Relaxed point defects in MnAl2O4 (Fd-3m)

Each is one defect in a periodic cell, named by the atoms that it adds and removes. Nearby atoms may have rearranged, and its site needn't be the most stable one. Unless it was free, the lattice is the bulk crystal's, which may come from another functional.

One O vacancy (Al24Mn12O47), relaxed in r2SCAN+U:
83
Lattice="8.2089 4.1045 -4.1045 -20.5223 -16.4178 4.1045 -4.1045 8.2089 -4.1045" pbc="T T T"
Mn 1.019 9.223 -7.195
O 4.218 8.327 -6.321
Al -0.026 6.146 -6.152
O -1.945 6.294 -6.016
O -0.151 8.066 -6.024
Mn 3.079 7.167 -5.136
O -10.129 -0.142 -4.255
O -4.296 2.158 -4.295
O -6.063 3.925 -4.296
O 2.182 3.97 -4.237
O -0.159 6.287 -4.243
Al -8.223 -0.009 -4.117
Al -6.196 2.026 -4.103
Al -4.129 4.089 -4.129
Al 4.1 4.105 -4.102
Al -2.079 6.167 -4.108
O -12.164 -2.202 -4.001
O -6.315 0.117 -3.953
O -8.106 1.902 -3.953
O 0.136 1.913 -3.969
O -2.217 4.222 -3.991
O 6.014 4.239 -3.974
O -3.994 5.999 -3.994
Mn -7.183 -3.077 -3.09
Mn -11.3 1.014 -3.085
Mn -3.095 1.034 -3.095
Mn -15.215 -2.889 -2.903
O -14.517 -6.309 -2.203
O -12.162 -3.988 -2.21
O -4.001 -3.939 -2.213
O -10.402 -2.19 -2.206
O -2.203 -2.179 -2.203
O -8.092 0.129 -2.184
O 0.13 0.134 -2.196
O -6.311 1.915 -2.193
O 1.916 1.918 -2.19
Al -16.422 -6.147 -2.079
Al -10.252 -4.108 -2.071
Al -12.311 -2.079 -2.091
Al -4.123 -2.032 -2.07
Al -2.069 4.089 -2.07
O -12.506 -0.181 -1.958
Al -6.176 -0.003 -2.042
Al 2.036 0.006 -2.039
Al 0.003 2.042 -2.04
O -18.329 -6.019 -1.945
O -10.125 -6.017 -1.93
O -16.528 -4.215 -1.947
O -8.342 -4.239 -1.923
O -6.035 -1.913 -1.916
O -4.253 -0.124 -1.922
O -1.919 2.173 -1.919
Mn -13.371 -5.107 -1.057
Mn -5.117 -5.13 -1.038
Mn -9.241 -1.042 -1.025
Mn -1.035 -1.016 -1.035
O -14.241 -8.353 -0.151
O -16.556 -6.026 -0.159
O -12.427 -10.14 -0.114
O -22.469 -8.32 -0.11
O -8.352 -6.02 -0.138
O -10.131 -4.229 -0.148
O -4.242 -1.915 -0.144
Al -14.352 -10.271 0.003
Al -20.535 -8.218 -0.013
Al -12.334 -8.204 -0.02
Al -18.466 -6.167 -0.026
Al -10.279 -6.137 -0.018
Al -8.206 -4.104 -0.005
Al -6.16 -2.057 0.001
O -16.281 -10.4 0.136
O -18.603 -8.08 0.117
O -10.423 -8.045 0.105
O -12.201 -6.269 0.112
O -6.29 -3.974 0.133
Mn -19.508 -11.286 1.026
O -16.284 -12.182 1.919
O -14.503 -10.395 1.916
Al -14.352 -12.307 2.036
Al -16.416 -10.265 2.049
Al -10.3 -8.19 2.014
O -20.673 -12.458 2.176
Mn -17.456 -13.338 3.09
